Relaxed structures from a DFT study of the aqueous equilibrium [MoOF2(OH)2]⁻ + HF ⇌ [MoOF3(OH)(H2O)]⁻

They can include metastable forms and fragments. Learned potentials proposed many of the starting structures.

A dissolved species (3 F, 3 H, 1 Mo and 3 O atoms, charge -1, doublet), relaxed in B3LYP-D4 in a continuum of water:
10
pbc="F F F"
Mo -0.562 -0.129 0.702
F -1.029 1.788 0.607
F 1.224 0.417 1.296
F -2.04 -0.464 -0.537
O 0.397 0.71 -1.409
O -1.257 -0.588 2.165
O 0.25 -1.757 -0.012
H 0.634 1.65 -1.377
H 1.177 -1.88 0.251
H 1.206 0.252 -1.686

A dissolved species (3 F, 1 H, 1 Mo and 2 O atoms, charge -1, doublet), relaxed in B3LYP-D4 in a continuum of water:
7
pbc="F F F"
Mo -0.38 -0.044 0.135
F -0.72 -1.861 -0.488
F 0.695 1.275 1.09
F -0.663 -0.803 1.904
O -1.689 0.836 -0.445
O 1.067 -0.07 -1.153
H 1.691 0.667 -1.042

A dissolved species (3 F, 3 H, 1 Mo and 3 O atoms, charge -1, doublet), relaxed in B3LYP-D4 in a continuum of water:
10
pbc="F F F"
Mo -0.824 0.325 -0.103
F -0.286 1.217 1.558
F -0.742 -0.935 -1.599
F -1.477 -1.172 1.004
O 1.161 -1.002 0.502
O -2.246 1.158 -0.45
O 0.593 1.344 -0.981
H 1.97 -0.479 0.617
H 0.797 1.039 -1.88
H 1.055 -1.495 1.331

A dissolved species with 12 outer waters (3 F, 27 H, 1 Mo and 15 O atoms, charge -1, doublet), relaxed in B3LYP-D4 in a continuum of water:
46
pbc="F F F"
Mo 0.423 0.372 1.815
F -0.271 2.117 2.486
F 2.248 1.08 2.028
F -1.348 0.055 1.015
O 0.613 1.859 -0.045
O 0.279 -0.537 3.217
O 1.118 -0.909 0.515
H -0.199 2.123 -0.545
H 2.094 -1.086 0.481
H 1.249 1.561 -0.713
O 0.087 -3.402 0.025
H 0.362 -2.481 0.25
H -0.686 -3.299 -0.576
O 0.792 -0.586 -2.146
H 0.882 -0.743 -1.169
H 0.915 -1.459 -2.55
O 3.696 -1.648 -0.036
H 3.359 -2.48 -0.445
H 3.755 -1.008 -0.782
O -4.31 1.471 1.948
H -5.101 1.965 2.21
H -3.653 2.162 1.671
O 2.52 -3.953 -1.101
H 2.457 -3.902 -2.066
H 1.594 -3.812 -0.774
O -3.109 0.126 4.053
H -3.57 0.613 3.328
H -3.711 0.189 4.809
O -1.69 2.493 -1.374
H -1.646 3.014 -2.19
H -1.916 1.57 -1.641
O -2.398 3.269 1.223
H -1.621 2.909 1.703
H -2.21 3.07 0.28
O 3.78 2.168 0.037
H 3.224 1.813 0.763
H 3.412 3.045 -0.147
O -2.16 -3.041 -1.611
H -2.171 -2.059 -1.689
H -2.034 -3.361 -2.517
O -1.909 -0.25 -1.62
H -0.983 -0.339 -1.949
H -1.79 -0.207 -0.646
O 3.514 0.333 -2.024
H 3.548 1.047 -1.345
H 2.562 0.141 -2.156

A dissolved species with 12 outer waters (3 F, 27 H, 1 Mo and 15 O atoms, charge -1, doublet), relaxed in B3LYP-D4 in a continuum of water:
46
pbc="F F F"
Mo -0.368 0.241 1.569
F -1.477 1.876 1.318
F 1.067 1.402 2.259
F -1.585 -0.676 0.32
O 0.379 1.133 -0.486
O -0.998 -0.281 3.044
O 0.936 -1.133 1.138
H 0.839 2.01 -0.504
H 1.873 -0.89 0.933
H 0.923 0.531 -1.055
O -3.385 -1.968 3.214
H -2.635 -1.349 3.251
H -3.087 -2.657 2.576
O 3.361 2.156 1.024
H 2.625 1.884 1.611
H 2.902 2.74 0.385
O 1.683 -0.627 -2.097
H 1.813 -0.312 -3.003
H 0.865 -1.198 -2.115
O 3.421 -0.485 0.122
H 2.962 -0.525 -0.742
H 3.473 0.474 0.341
O -0.814 4.389 0.488
H -1.056 3.51 0.853
H -1.354 4.457 -0.336
O 0.267 -3.68 1.356
H 0.563 -2.727 1.296
H 0.78 -4.081 2.073
O -2.266 4.32 -1.874
H -1.819 4.8 -2.588
H -2.092 3.363 -2.06
O -0.621 -1.996 -1.928
H -0.988 -1.594 -1.114
H -0.403 -2.928 -1.688
O -1.786 1.638 -2.168
H -1.03 1.43 -1.569
H -1.49 1.358 -3.047
O 1.542 3.604 -0.556
H 0.722 4.018 -0.171
H 1.612 3.944 -1.461
O 0.096 -4.578 -1.208
H 0.972 -4.777 -1.571
H 0.255 -4.354 -0.258
O -2.478 -3.861 1.385
H -1.491 -3.831 1.416
H -2.709 -4.769 1.628

A dissolved species with 12 outer waters (3 F, 25 H, 1 Mo and 14 O atoms, charge -1, doublet), relaxed in B3LYP-D4 in a continuum of water:
43
pbc="F F F"
Mo 0.964 -1.211 0.821
F 2.713 -2.093 0.842
F 0.487 -2.404 -0.666
F 1.816 0.279 1.812
O 0.162 -1.983 2.076
O -0.367 0.091 0.18
H -0.831 -0.131 -0.667
O -3.502 -2.056 -1.272
H -2.938 -2.768 -0.888
H -3.864 -1.556 -0.501
O -4.503 -0.563 0.839
H -3.748 -0.096 1.286
H -5.069 0.144 0.495
O -2.324 0.5 2.036
H -1.601 0.353 1.378
H -2.188 1.425 2.348
O 0.89 -0.859 -3.289
H 1.008 -0.226 -4.014
H -0.042 -0.735 -2.988
O -1.62 -0.4 -2.213
H -2.065 0.392 -2.55
H -2.35 -1.022 -1.932
O 2.166 -0.129 -1.025
H 1.765 -0.429 -1.888
H 1.944 0.827 -0.989
O -1.655 3.054 2.919
H -0.702 3.04 2.647
H -2.05 3.777 2.409
O 0.982 2.909 2.149
H 0.948 2.988 1.171
H 1.259 1.978 2.261
O 4.539 0.91 1.719
H 3.59 0.699 1.806
H 4.768 0.563 0.83
O 0.879 2.36 -0.579
H 0.285 1.612 -0.304
H 0.417 2.814 -1.3
O -1.726 -3.947 -0.292
H -0.892 -3.455 -0.447
H -1.665 -4.73 -0.861
O 4.917 -0.183 -0.856
H 3.941 -0.191 -1.002
H 5.262 0.453 -1.5

A dissolved species with 12 outer waters (3 F, 25 H, 1 Mo and 14 O atoms, charge -1, doublet), relaxed in B3LYP-D4 in a continuum of water:
43
pbc="F F F"
Mo -0.64 -2.212 0.408
F 0.48 -3.675 0.998
F -0.428 -3.073 -1.345
F 0.035 -1.314 2.009
O -2.28 -2.384 0.726
O -0.28 -0.528 -0.477
H -0.695 -0.394 -1.382
O -4.049 0.297 -1.578
H -4.202 -0.673 -1.649
H -3.882 0.432 -0.616
O 2.918 3.627 1.271
H 2.685 3.965 0.393
H 3.221 2.696 1.117
O -1.018 1.748 0.793
H -0.661 0.943 0.333
H -1.137 2.405 0.09
O -1.557 0.02 -2.762
H -1.691 -0.843 -3.208
H -2.44 0.215 -2.36
O 2.387 -0.117 -1.113
H 2.378 0.492 -1.867
H 1.437 -0.251 -0.885
O -2.007 -2.657 -3.474
H -1.345 -2.945 -2.809
H -1.885 -3.229 -4.247
O -4.145 -2.504 -1.675
H -3.47 -2.637 -2.377
H -3.648 -2.616 -0.847
O 6.309 0.454 1.285
H 5.341 0.642 1.216
H 6.728 1.327 1.292
O -3.46 0.463 1.161
H -3.177 -0.464 1.237
H -2.615 0.968 1.111
O 3.622 0.983 1.08
H 3.066 0.674 1.839
H 3.195 0.594 0.277
O 0.697 2.761 2.736
H 0.072 2.432 2.049
H 1.434 3.164 2.223
O 1.939 0.325 3.15
H 1.472 1.196 3.104
H 1.296 -0.307 2.771
